Relaxed structures from a DFT study of an N vacancy near the interface of Si3N4 on the polar faces of GaN

They can include metastable forms and reference structures, such as a clean host or a free molecule. Learned potentials proposed many of the starting structures, and made any amorphous part.

A periodic cell (Ga75H21N145Si50, charge +3), relaxed in r2SCAN:
291
Lattice="11.4786 0 0 -0.4415 11.4701 0 -0.2932 -0.2245 23.9293" pbc="T T T"
H 7.235 10.342 0.004
N 10.176 1.269 0.448
N 0.051 6.654 0.529
N 9.201 4.45 0.672
N 7.011 1.996 0.809
N 3.864 2.744 0.835
N 0.778 3.595 0.834
N 6.146 5.011 0.757
N 2.187 8.887 0.813
N 10.556 9.667 0.763
N 4.339 11.121 0.787
N 1.704 0.476 0.89
N 3.066 5.799 0.906
N 8.317 7.386 0.898
N 5.277 8.107 0.874
N 7.435 10.432 0.991
Ga 8.758 2.542 1.254
Ga 10.143 7.871 1.332
Ga 9.245 10.994 1.31
Ga 0.396 1.728 1.375
Ga 5.71 3.208 1.414
Ga 10.963 4.909 1.418
Ga 4.79 6.298 1.409
Ga 1.777 7.074 1.367
Ga 0.848 10.191 1.371
Ga 6.561 0.296 1.463
Ga 3.424 0.933 1.459
Ga 2.589 4.083 1.471
Ga 7.864 5.596 1.455
Ga 7.016 8.644 1.541
Ga 3.935 9.365 1.486
N 0.366 1.761 3.334
N 8.806 2.527 3.26
N 10.976 4.852 3.332
N 1.701 7.11 3.337
N 10.115 7.867 3.292
N 0.825 10.15 3.338
N 9.229 10.958 3.284
N 6.546 0.218 3.402
N 3.481 0.967 3.399
N 5.665 3.279 3.364
N 2.579 4.026 3.402
N 7.882 5.572 3.369
N 4.817 6.336 3.368
N 7.01 8.632 3.443
N 3.917 9.386 3.399
Ga 1.689 0.469 3.991
Ga 10.095 1.252 3.986
Ga 7.024 2.015 3.962
Ga 3.912 2.753 4.025
Ga 0.806 3.531 3.998
Ga 9.217 4.29 3.976
Ga 6.111 5.05 4.011
Ga 3.029 5.83 3.985
Ga -0.049 6.622 4.007
Ga 8.359 7.357 4.006
Ga 5.238 8.107 4.044
Ga 2.132 8.886 4.01
Ga 10.536 9.666 3.962
Ga 7.467 10.442 4.001
Ga 4.356 11.174 4.052
N 10.097 1.233 5.944
N 7.01 1.997 5.924
N 0.811 3.517 5.948
N 9.216 4.283 5.924
N 6.112 5.043 5.949
N 3.018 5.818 5.939
N 8.343 7.355 5.945
N 10.533 9.66 5.92
N 7.457 10.425 5.949
N 1.689 0.466 5.954
N 3.901 2.751 5.969
N -0.064 6.594 5.951
N 5.224 8.108 5.975
N 2.127 8.889 5.955
N 4.343 11.172 5.992
Ga 7.885 5.562 6.546
Ga 6.562 0.217 6.588
Ga 3.444 0.973 6.616
Ga 0.379 1.737 6.618
Ga 8.766 2.498 6.574
Ga 5.676 3.25 6.578
Ga 2.577 4.035 6.588
Ga 10.98 4.799 6.577
Ga 4.782 6.313 6.582
Ga 1.711 7.1 6.585
Ga 10.103 7.89 6.583
Ga 7.002 8.635 6.56
Ga 3.89 9.381 6.6
Ga 0.808 10.161 6.615
Ga 9.219 10.921 6.598
N 8.755 2.485 8.526
N 5.66 3.229 8.53
N 2.575 4.021 8.547
N 10.989 4.789 8.533
N 7.873 5.56 8.487
N 4.776 6.293 8.527
N 1.713 7.099 8.53
N 10.103 7.908 8.534
N 6.983 8.629 8.504
N 3.876 9.361 8.543
N 6.541 0.194 8.552
N 3.435 0.967 8.576
N 0.385 1.722 8.596
N 0.809 10.155 8.59
N 9.213 10.912 8.563
Ga 9.198 4.284 9.094
Ga 6.11 5.016 9.116
Ga -0.06 6.605 9.112
Ga 8.325 7.357 9.083
Ga 5.218 8.086 9.117
Ga 10.082 1.226 9.193
Ga 6.99 1.975 9.174
Ga 3.891 2.749 9.197
Ga 0.833 3.508 9.216
Ga 3.005 5.804 9.177
Ga 2.12 8.87 9.223
Ga 7.44 10.397 9.162
Ga 4.313 11.142 9.158
Ga 1.7 0.44 9.287
Ga 10.54 9.679 9.266
N 9.188 4.299 11.028
N -0.069 6.628 11.039
N 8.322 7.368 11.003
N 10.06 1.234 11.15
N 6.108 4.971 11.067
N 2.992 5.794 11.132
N 5.211 8.043 11.059
N 7.429 10.383 11.136
N 4.27 11.088 11.102
N 6.987 1.945 11.155
N 3.884 2.745 11.166
N 0.827 3.513 11.219
N 2.115 8.846 11.2
N 1.712 0.418 11.3
N 10.541 9.727 11.315
Ga 10.955 4.848 11.572
Ga 7.846 5.592 11.602
Ga 6.477 0.131 11.691
Ga 8.759 2.539 11.703
Ga 5.661 3.208 11.744
Ga 4.785 6.244 11.677
Ga 10.069 7.882 11.691
Ga 6.967 8.581 11.652
Ga 3.909 9.282 11.74
Ga 3.497 0.955 11.831
Ga 1.67 7.05 11.786
Ga 9.124 10.979 11.84
Ga 0.346 1.711 11.862
Ga 2.595 4.043 11.885
Ga 0.885 10.099 12.046
H 0.208 1.549 13.408
N 6.11 -0.098 13.522
H 3.909 1.124 13.456
N 10.775 5.152 13.514
N 8.024 5.698 13.511
N 6.92 8.257 13.542
N 8.923 2.923 13.611
N 4.975 6.087 13.588
N 9.939 7.748 13.598
N 1.398 7.097 13.719
N 5.572 3.101 13.832
N 2.961 4.24 13.794
N 3.982 8.686 13.753
H -0.034 4.487 13.93
N 9.041 -0.045 13.969
H 6.552 3.317 14.049
Si 9.148 4.564 13.962
Si 8.306 7.34 14.019
H 4.211 9.618 14.135
N 1.377 9.761 14.1
Si -0.228 6.788 14.181
Si 5.428 7.613 14.178
Si 4.59 4.609 14.334
Si 5.524 1.24 14.495
H 0.423 2.629 14.483
Si 2.316 8.338 14.512
H 9.299 10.895 14.522
Si 6.952 11.111 14.612
Si 8.817 1.646 14.734
N 0.527 3.415 15.14
N 7.212 1.317 15.246
Si 2.161 3.897 15.264
Si 0.696 10.478 15.456
N 1.368 0.708 15.617
N 3.291 2.674 15.827
N 9.23 4.642 15.757
N 8.321 7.493 15.759
N 4.62 0.395 15.88
N -0.387 6.565 15.909
N 5.631 7.629 15.889
N 6.618 10.086 15.915
N 10.029 1.886 15.992
H 8.361 4.242 16.126
N 4.75 4.738 16.067
N 10.501 10.547 16.073
Si 10.641 3.486 16.189
N 2.756 8.056 16.205
Si 2.941 1.096 16.27
N 2.025 5.247 16.389
Si 9.468 6.444 16.414
Si 7.049 8.469 16.427
Si -0.222 0.763 16.481
Si 4.521 3.249 16.942
Si 4.338 7.918 16.898
Si 5.29 10.817 16.905
H 6.402 1.96 17.013
Si 0.587 5.767 17.133
N 1.213 9.974 17.068
Si 3.525 5.347 17.2
N -0.383 4.23 17.623
N 4.236 9.557 17.552
N 5.683 2.272 17.674
Si 2.496 9.157 17.697
Si -0.362 10.194 17.733
N 2.627 1.316 17.943
H 6.82 6.048 17.898
N 6.877 0.075 18.148
N 9.388 6.472 18.073
N 4.091 6.674 18.09
N 7.145 8.734 18.134
N -0.069 0.465 18.194
N 3.525 3.949 18.171
H 2.022 0.616 18.351
N 0.655 6.866 18.494
Si 2.682 2.709 18.942
Si 7.942 6.026 18.856
Si 7.434 10.341 18.857
Si 5.946 1.24 19.129
Si 10.099 3.942 19.089
N 9.642 2.283 19.206
H 8.631 2.268 19.264
Si 10.622 6.623 19.261
N 8.386 4.465 19.368
N 2.105 8.88 19.442
Si 10.359 0.775 19.527
N 9.02 10.72 19.529
Si 6.543 8.141 19.718
Si 4.302 6.294 19.82
Si 10.317 9.48 19.792
N 5.014 -0.061 19.96
N 1.308 3.035 19.971
N 11.002 5.095 20.023
Si 1.62 7.285 19.971
N 3.824 2.312 20.131
N 5.453 4.921 20.153
N 2.579 5.862 20.239
N 9.967 7.882 20.194
N 6.427 2.493 20.314
N 7.562 6.909 20.283
N 4.929 7.935 20.259
N 6.686 9.766 20.304
Si 7.131 4.067 20.446
N 2.182 0.326 20.533
Si 1.16 4.678 20.603
Si 4.914 3.385 20.737
Si 1.774 10.081 20.727
Si 3.816 0.757 20.805
Si 4.84 9.754 20.822
N 0.046 9.896 21.002
Si 1.16 1.604 21.074
N 11.018 0.96 21.207
Si 8.798 7.458 21.432
H -0.274 10.727 21.503
N 0.742 7.363 21.568
H 0.263 8.272 21.593
N 3.215 9.891 21.739
Si 7.336 10.147 21.895
N 8.39 0.356 22.12
N 7.384 4.323 22.172
N 0.806 4.84 22.311
N 9.593 6.076 22.32
N 8.336 8.836 22.282
H 7.572 0.885 22.441
N 4.547 3.66 22.399
N 5.61 10.181 22.404
N 4.133 0.964 22.478
Si 9.824 1.309 22.534
N 10.145 3.083 22.518
N 1.708 2.312 22.555
H 5.513 6.146 22.551
Si -0.129 6.255 22.641
Si 8.994 4.447 22.827
Si 5.81 4.752 22.94
Si 3.47 2.427 23.045
Si 0.4 3.372 23.043
Si 4.131 10.859 22.976
H 1.957 8.654 23.721
H 10.177 9.42 23.67
H 7.972 7.293 23.814
H 5.02 7.934 23.784

A periodic cell (Ga75H21N145Si50, net moment 1 μB), relaxed in r2SCAN:
291
Lattice="11.4786 0 0 -0.4415 11.4701 0 -0.2932 -0.2245 23.9293" pbc="T T T"
N 10.181 1.256 0.417
N 0.057 6.639 0.539
N 9.195 4.438 0.67
N 1.705 0.437 0.815
N 7.011 1.974 0.77
N 3.858 2.728 0.829
N 0.779 3.579 0.837
N 6.152 4.99 0.753
N 3.073 5.784 0.847
N 2.184 8.868 0.836
N 10.562 9.646 0.791
N 4.337 11.106 0.788
N 8.322 7.37 0.893
N 5.273 8.086 0.881
N 7.446 10.407 0.968
Ga 8.751 2.513 1.26
Ga 9.256 10.992 1.311
Ga 0.423 1.685 1.357
Ga 5.711 3.177 1.409
Ga 10.964 4.883 1.428
Ga 4.763 6.266 1.418
Ga 1.808 7.038 1.377
Ga 10.162 7.849 1.356
Ga 0.864 10.195 1.405
Ga 6.562 0.288 1.461
Ga 3.386 0.916 1.455
Ga 2.602 4.098 1.47
Ga 7.857 5.571 1.474
Ga 7.007 8.626 1.541
Ga 3.932 9.35 1.496
N 0.367 1.744 3.329
N 8.803 2.515 3.267
N 10.976 4.837 3.342
N 10.113 7.852 3.306
N 9.229 10.945 3.285
N 6.548 0.203 3.399
N 3.483 0.954 3.399
N 5.665 3.264 3.362
N 2.58 4.008 3.406
N 7.882 5.558 3.382
N 4.823 6.32 3.381
N 1.703 7.094 3.352
N 7.013 8.618 3.44
N 3.921 9.371 3.409
N 0.827 10.131 3.366
Ga 1.692 0.458 3.999
Ga 10.1 1.244 3.99
Ga 7.024 2.004 3.973
Ga 3.911 2.739 4.031
Ga 0.812 3.511 4.002
Ga 9.22 4.274 3.992
Ga 6.109 5.033 4.026
Ga 3.032 5.811 3.994
Ga -0.044 6.606 4.021
Ga 8.359 7.344 4.022
Ga 2.133 8.867 4.028
Ga 10.539 9.655 3.979
Ga 7.469 10.431 4.009
Ga 5.24 8.088 4.056
Ga 4.354 11.164 4.057
N 7.01 1.987 5.937
N 9.218 4.275 5.939
N 10.532 9.648 5.937
N 1.692 0.459 5.965
N 10.097 1.224 5.953
N 3.907 2.743 5.979
N 0.813 3.509 5.956
N 6.117 5.032 5.963
N 3.025 5.805 5.952
N -0.063 6.583 5.965
N 8.344 7.345 5.958
N 5.231 8.097 5.987
N 2.134 8.876 5.973
N 7.457 10.413 5.958
N 4.347 11.161 5.998
Ga 6.563 0.208 6.604
Ga 3.449 0.966 6.627
Ga 0.381 1.73 6.631
Ga 8.767 2.49 6.591
Ga 5.676 3.243 6.6
Ga 2.579 4.022 6.605
Ga 10.983 4.787 6.596
Ga 7.887 5.553 6.569
Ga 4.787 6.301 6.602
Ga 1.714 7.087 6.599
Ga 10.105 7.879 6.605
Ga 7.006 8.625 6.582
Ga 3.897 9.372 6.614
Ga 0.811 10.152 6.626
Ga 9.219 10.912 6.613
N 8.756 2.489 8.545
N 10.989 4.784 8.549
N 7.876 5.56 8.506
N 4.784 6.286 8.548
N 1.713 7.086 8.541
N 6.991 8.623 8.525
N 6.544 0.19 8.566
N 3.442 0.963 8.583
N 0.386 1.721 8.605
N 5.664 3.233 8.551
N 2.574 4.013 8.563
N 10.103 7.901 8.555
N 3.886 9.354 8.554
N 0.813 10.148 8.599
N 9.21 10.906 8.575
Ga 9.2 4.291 9.132
Ga -0.06 6.596 9.139
Ga 8.328 7.349 9.123
Ga 5.227 8.079 9.142
Ga 10.084 1.221 9.206
Ga 6.991 1.973 9.195
Ga 3.894 2.746 9.22
Ga 0.829 3.507 9.245
Ga 6.123 5.014 9.159
Ga 3.009 5.795 9.198
Ga 2.127 8.858 9.228
Ga 7.44 10.393 9.191
Ga 4.315 11.138 9.178
Ga 1.704 0.439 9.295
Ga 10.541 9.677 9.287
N 8.329 7.364 11.04
N 10.059 1.23 11.15
N 9.187 4.322 11.059
N 6.13 4.979 11.111
N 2.997 5.79 11.145
N -0.071 6.623 11.06
N 5.228 8.04 11.079
N 4.267 11.086 11.118
N 6.987 1.949 11.168
N 3.89 2.748 11.18
N 0.82 3.514 11.245
N 2.131 8.829 11.189
N 7.419 10.383 11.162
N 1.718 0.419 11.291
N 10.544 9.735 11.325
Ga 10.95 4.852 11.646
Ga 6.468 0.142 11.719
Ga 8.767 2.546 11.713
Ga 7.862 5.605 11.712
Ga 4.786 6.244 11.705
Ga 10.077 7.89 11.721
Ga 6.98 8.577 11.7
Ga 5.664 3.212 11.777
Ga 1.668 7.04 11.805
Ga 3.916 9.275 11.752
Ga 3.492 0.959 11.859
Ga 0.344 1.701 11.868
Ga 2.591 4.042 11.92
Ga 9.115 10.988 11.877
Ga 0.909 10.094 12.03
H 0.215 1.5 13.408
N 6.064 -0.048 13.547
H 3.851 1.145 13.474
N 8.939 2.92 13.572
N 10.78 5.169 13.582
N 8.061 5.741 13.635
N 4.983 6.092 13.608
N 9.969 7.789 13.619
N 6.947 8.256 13.588
N 1.391 7.096 13.727
N 2.937 4.243 13.799
N 4.022 8.669 13.754
N 5.557 3.126 13.86
N 8.98 -0.019 13.952
H -0.03 4.501 13.996
N 1.503 9.78 13.999
H 6.527 3.355 14.106
Si 9.138 4.544 14.086
Si 8.365 7.388 14.123
H 4.227 9.608 14.133
Si -0.233 6.808 14.225
Si 5.457 7.601 14.199
Si 4.542 4.628 14.343
Si 5.507 1.292 14.539
H 0.438 2.587 14.48
Si 2.346 8.316 14.484
H 9.275 10.934 14.498
Si 6.913 11.167 14.625
Si 8.798 1.687 14.737
N 0.539 3.35 15.158
N 7.196 1.359 15.274
Si 2.154 3.873 15.258
Si 0.77 10.474 15.316
N 1.44 0.671 15.608
N 10.528 10.552 15.661
N 9.204 4.302 15.758
N 8.414 7.827 15.828
N 4.6 0.414 15.918
N 3.313 2.68 15.852
N 5.643 7.648 15.921
N 6.538 10.158 15.934
N 10.07 1.793 15.958
N -0.397 6.772 15.972
N 4.692 4.784 16.079
Si 10.614 3.422 16.183
N 2.763 8.041 16.178
Si -0.2 0.66 16.345
Si 2.952 1.121 16.303
H 9.073 5.115 16.343
N 1.952 5.241 16.377
Si 7.002 8.575 16.429
Si 9.823 7.667 16.788
Si 4.316 7.943 16.906
N 1.051 9.804 16.942
Si 5.223 10.844 16.929
H 6.379 2.009 17.017
Si 4.505 3.293 16.96
Si 0.509 5.774 17.117
Si 3.445 5.371 17.187
Si 10.819 9.879 17.288
N 11.074 4.253 17.597
Si 2.396 9.14 17.646
N 4.166 9.579 17.573
N 5.672 2.317 17.695
H 6.846 6.117 17.874
N 11.167 0.089 18.017
N 2.524 1.325 17.957
N 9.438 6.616 18.096
N 4.039 6.69 18.093
N 7.11 8.772 18.15
N 6.884 0.102 18.178
N 3.485 3.978 18.186
H 1.976 0.587 18.377
H 8.931 2.168 18.453
N 0.665 6.867 18.509
Si 7.995 6.064 18.79
Si 2.651 2.725 18.937
Si 7.413 10.355 18.888
Si 5.948 1.273 19.132
N 9.724 2.235 19.094
Si 10.121 3.941 19.055
N 8.406 4.489 19.32
Si 10.654 6.661 19.314
Si 10.369 0.676 19.446
N 1.999 8.92 19.458
Si 6.514 8.145 19.71
N 8.987 10.676 19.677
Si 4.281 6.276 19.802
N 4.99 -0.052 19.957
N 1.279 3.046 19.962
N 10.984 5.099 20.028
Si 1.618 7.292 19.979
N 3.795 2.317 20.131
N 5.449 4.924 20.139
N 6.414 2.503 20.325
N 2.574 5.862 20.25
N 7.568 6.929 20.273
N 4.911 7.927 20.262
N 10.056 7.914 20.29
N 6.637 9.77 20.314
Si 7.141 4.063 20.4
N 2.131 0.311 20.535
Si 1.145 4.681 20.607
Si 4.908 3.384 20.729
Si 3.777 0.754 20.789
Si 9.868 9.533 20.751
Si 4.794 9.758 20.803
Si 1.705 10.075 20.778
N 10.983 0.988 21.135
Si 1.13 1.62 21.061
Si 8.833 7.363 21.382
N 0.003 9.916 21.364
N 0.789 7.34 21.607
H 0.354 8.261 21.701
N 3.195 9.886 21.744
Si 7.276 10.298 21.845
N 8.618 9.085 21.977
H -0.081 10.732 21.965
N 8.331 0.445 22.125
N 7.39 4.327 22.143
N 0.793 4.83 22.311
N 9.581 6.076 22.344
N 4.545 3.651 22.392
N 5.599 10.178 22.403
N 4.105 0.954 22.464
Si 9.824 1.335 22.504
N 1.697 2.315 22.535
N 10.145 3.091 22.509
H 5.526 6.13 22.55
H 7.557 0.966 22.562
Si -0.102 6.246 22.672
Si 8.982 4.422 22.834
Si 5.81 4.731 22.936
Si 3.453 2.423 23.04
Si 4.101 10.86 22.984
Si 0.409 3.368 23.052
H 1.949 8.642 23.744
H 10.262 9.42 23.699
H 7.99 7.147 23.806
H 4.992 7.9 23.79
H 6.924 10.113 23.914

A periodic cell (Ga75H21N145Si50, net moment 1 μB), relaxed in r2SCAN:
291
Lattice="11.4786 0 0 -0.4415 11.4701 0 -0.2932 -0.2245 23.9293" pbc="T T T"
H 7.233 10.333 0.02
N 10.173 1.263 0.451
N 0.046 6.645 0.541
N 9.194 4.441 0.674
N 1.701 0.453 0.835
N 7.008 1.988 0.797
N 3.859 2.74 0.838
N 0.776 3.587 0.839
N 6.148 5.004 0.756
N 2.181 8.877 0.83
N 10.553 9.657 0.779
N 4.33 11.117 0.793
N 3.068 5.795 0.859
N 8.316 7.38 0.913
N 5.275 8.099 0.889
N 7.43 10.426 1.006
Ga 8.75 2.528 1.25
Ga 10.147 7.86 1.341
Ga 9.244 10.992 1.311
Ga 3.388 0.924 1.45
Ga 0.419 1.699 1.361
Ga 5.708 3.195 1.406
Ga 10.961 4.894 1.417
Ga 4.763 6.28 1.408
Ga 1.796 7.048 1.363
Ga 0.854 10.202 1.381
Ga 6.55 0.298 1.461
Ga 2.597 4.105 1.465
Ga 7.857 5.587 1.457
Ga 3.929 9.36 1.49
Ga 7.01 8.636 1.551
N 0.363 1.751 3.335
N 8.803 2.519 3.267
N 10.973 4.843 3.337
N 1.698 7.1 3.348
N 10.111 7.857 3.305
N 9.226 10.949 3.293
N 6.542 0.21 3.408
N 3.48 0.96 3.401
N 5.661 3.272 3.366
N 2.576 4.013 3.406
N 7.881 5.563 3.376
N 4.82 6.328 3.379
N 3.915 9.376 3.409
N 0.821 10.135 3.356
N 7.008 8.624 3.456
Ga 1.688 0.46 3.986
Ga 10.097 1.247 3.988
Ga 7.019 2.01 3.961
Ga 3.907 2.744 4.026
Ga 0.808 3.519 3.995
Ga 9.216 4.279 3.98
Ga 6.107 5.041 4.017
Ga 3.029 5.818 3.981
Ga -0.047 6.612 4.013
Ga 8.357 7.347 4.014
Ga 2.126 8.872 4.017
Ga 10.536 9.657 3.971
Ga 7.463 10.437 4.006
Ga 5.234 8.094 4.053
Ga 4.349 11.168 4.055
N 7.007 1.989 5.931
N 9.214 4.274 5.931
N 3.019 5.807 5.945
N 10.527 9.648 5.932
N 1.686 0.457 5.958
N 10.092 1.223 5.952
N 3.901 2.743 5.975
N 0.808 3.509 5.951
N 6.113 5.033 5.958
N -0.068 6.584 5.961
N 8.341 7.345 5.955
N 5.224 8.098 5.987
N 2.127 8.877 5.966
N 7.453 10.415 5.957
N 4.341 11.161 5.998
Ga 6.558 0.209 6.598
Ga 3.443 0.965 6.622
Ga 0.378 1.729 6.623
Ga 8.763 2.49 6.584
Ga 5.672 3.243 6.59
Ga 2.575 4.023 6.596
Ga 10.978 4.787 6.588
Ga 7.882 5.552 6.56
Ga 4.782 6.3 6.594
Ga 1.71 7.088 6.593
Ga 10.101 7.879 6.599
Ga 7.001 8.625 6.575
Ga 3.89 9.372 6.611
Ga 0.806 10.151 6.62
Ga 9.215 10.91 6.609
N 8.753 2.481 8.536
N 5.66 3.226 8.541
N 10.985 4.778 8.539
N 7.872 5.552 8.497
N 4.78 6.28 8.54
N 1.71 7.084 8.537
N 10.1 7.896 8.549
N 6.985 8.618 8.519
N 6.539 0.185 8.559
N 3.435 0.957 8.577
N 0.382 1.713 8.597
N 2.57 4.008 8.553
N 3.877 9.35 8.55
N 0.805 10.139 8.591
N 9.207 10.898 8.57
Ga 9.197 4.283 9.123
Ga -0.062 6.589 9.133
Ga 8.323 7.342 9.114
Ga 5.218 8.074 9.135
Ga 10.08 1.214 9.2
Ga 6.986 1.968 9.188
Ga 3.889 2.739 9.214
Ga 0.827 3.498 9.237
Ga 6.117 5.007 9.151
Ga 3.005 5.789 9.191
Ga 2.12 8.856 9.233
Ga 7.435 10.388 9.187
Ga 4.309 11.132 9.175
Ga 1.698 0.427 9.292
Ga 10.537 9.67 9.288
N 9.184 4.306 11.046
N 8.323 7.351 11.027
N 10.055 1.215 11.142
N 6.123 4.965 11.101
N 2.993 5.78 11.134
N -0.072 6.61 11.051
N 5.217 8.032 11.07
N 4.264 11.078 11.11
N 6.983 1.942 11.157
N 3.883 2.736 11.169
N 0.817 3.499 11.231
N 2.119 8.827 11.198
N 7.415 10.376 11.157
N 1.703 0.398 11.276
N 10.536 9.72 11.323
Ga 10.949 4.836 11.635
Ga 6.461 0.138 11.714
Ga 8.765 2.532 11.709
Ga 7.857 5.588 11.699
Ga 4.781 6.234 11.699
Ga 10.072 7.872 11.715
Ga 6.973 8.566 11.686
Ga 5.654 3.197 11.773
Ga 1.668 7.03 11.804
Ga 3.911 9.27 11.756
Ga 3.474 0.944 11.863
Ga 0.342 1.686 11.864
Ga 2.588 4.031 11.917
Ga 9.113 10.975 11.878
Ga 0.894 10.083 12.06
H 3.742 1.088 13.448
H 0.222 1.473 13.401
N 6.083 -0.031 13.544
N 8.955 2.892 13.565
N 10.782 5.142 13.563
N 8.058 5.712 13.614
N 4.976 6.083 13.598
N 9.966 7.76 13.609
N 6.942 8.237 13.565
N 1.397 7.077 13.717
N 4.006 8.674 13.749
N 2.931 4.236 13.792
N 5.557 3.106 13.859
N 9.016 -0.052 13.961
H -0.032 4.471 13.986
H 6.527 3.352 14.093
Si 9.141 4.52 14.075
Si 8.355 7.361 14.103
H 4.214 9.604 14.145
N 1.423 9.75 14.061
Si -0.226 6.777 14.207
Si 5.452 7.594 14.19
Si 4.533 4.62 14.341
H 0.446 2.556 14.505
Si 2.328 8.307 14.5
H 9.276 10.896 14.533
Si 5.564 1.293 14.576
Si 6.934 11.149 14.62
Si 8.831 1.671 14.749
N 0.535 3.341 15.156
N 7.231 1.343 15.28
Si 2.152 3.863 15.259
Si 0.728 10.439 15.419
N 1.415 0.653 15.631
N 9.203 4.282 15.744
N 3.312 2.667 15.837
N 8.401 7.785 15.802
N 4.622 0.415 15.909
N -0.386 6.717 15.945
N 5.657 7.636 15.903
N 6.557 10.144 15.922
N 10.511 10.508 15.929
N 10.078 1.777 15.975
N 4.687 4.775 16.07
Si 10.612 3.408 16.188
N 2.776 8.031 16.181
Si 2.951 1.107 16.297
H 9.036 5.075 16.347
Si -0.191 0.676 16.45
N 1.953 5.227 16.381
Si 7.015 8.563 16.431
Si 9.817 7.588 16.735
Si 4.338 7.922 16.894
Si 5.251 10.841 16.929
H 6.403 2.027 17.036
Si 4.5 3.282 16.956
N 1.141 9.847 17.03
Si 0.508 5.748 17.127
Si 3.447 5.362 17.191
N 11.067 4.226 17.604
N 4.217 9.559 17.56
Si -0.484 9.988 17.62
N 5.678 2.326 17.696
Si 2.475 9.128 17.678
H 6.836 6.107 17.834
N 2.588 1.311 17.961
N -0.13 0.312 18.143
N 9.431 6.555 18.051
N 4.051 6.681 18.089
N 7.121 8.775 18.143
N 6.873 0.106 18.17
N 3.487 3.969 18.181
H 1.974 0.611 18.356
N 0.636 6.845 18.519
H 8.729 2.202 18.745
Si 7.97 6.067 18.77
Si 2.665 2.713 18.942
Si 7.411 10.363 18.888
Si 5.943 1.276 19.138
Si 10.084 3.939 19.055
N 9.646 2.265 19.179
N 8.382 4.495 19.303
Si 10.613 6.609 19.315
N 2.088 8.877 19.443
Si 10.359 0.745 19.49
N 9 10.702 19.568
Si 6.527 8.143 19.717
Si 4.286 6.29 19.81
Si 10.312 9.473 19.814
N 5.006 -0.045 19.967
N 1.29 3.033 19.967
N 10.968 5.065 20.033
Si 1.611 7.28 19.973
N 3.813 2.328 20.138
N 5.444 4.931 20.147
N 7.564 6.91 20.241
N 6.425 2.514 20.328
N 2.567 5.859 20.252
N 4.917 7.933 20.262
N 9.972 7.88 20.252
N 6.663 9.766 20.321
Si 7.134 4.089 20.404
N 2.173 0.33 20.544
Si 1.138 4.67 20.605
Si 4.918 3.393 20.739
Si 1.764 10.085 20.724
Si 3.805 0.77 20.805
Si 4.824 9.763 20.823
N 0.042 9.899 21.024
Si 1.152 1.613 21.074
N 11.005 0.972 21.181
Si 8.77 7.444 21.436
H -0.269 10.742 21.51
N 0.738 7.359 21.583
H 0.259 8.266 21.607
N 3.203 9.89 21.74
Si 7.313 10.135 21.91
N 8.382 0.334 22.145
N 7.386 4.339 22.15
N 0.784 4.838 22.312
N 9.579 6.072 22.334
N 8.284 8.805 22.304
N 4.548 3.662 22.402
N 5.59 10.18 22.417
H 7.575 0.86 22.5
N 4.121 0.967 22.481
Si 9.816 1.302 22.521
N 1.705 2.326 22.547
N 10.136 3.074 22.525
H 5.516 6.148 22.559
Si -0.14 6.25 22.648
Si 8.987 4.44 22.822
Si 5.811 4.749 22.934
Si 3.458 2.433 23.045
Si 0.401 3.371 23.047
Si 4.11 10.862 22.979
H 1.949 8.65 23.737
H 10.189 9.415 23.687
H 7.973 7.296 23.83
H 5.016 7.926 23.798
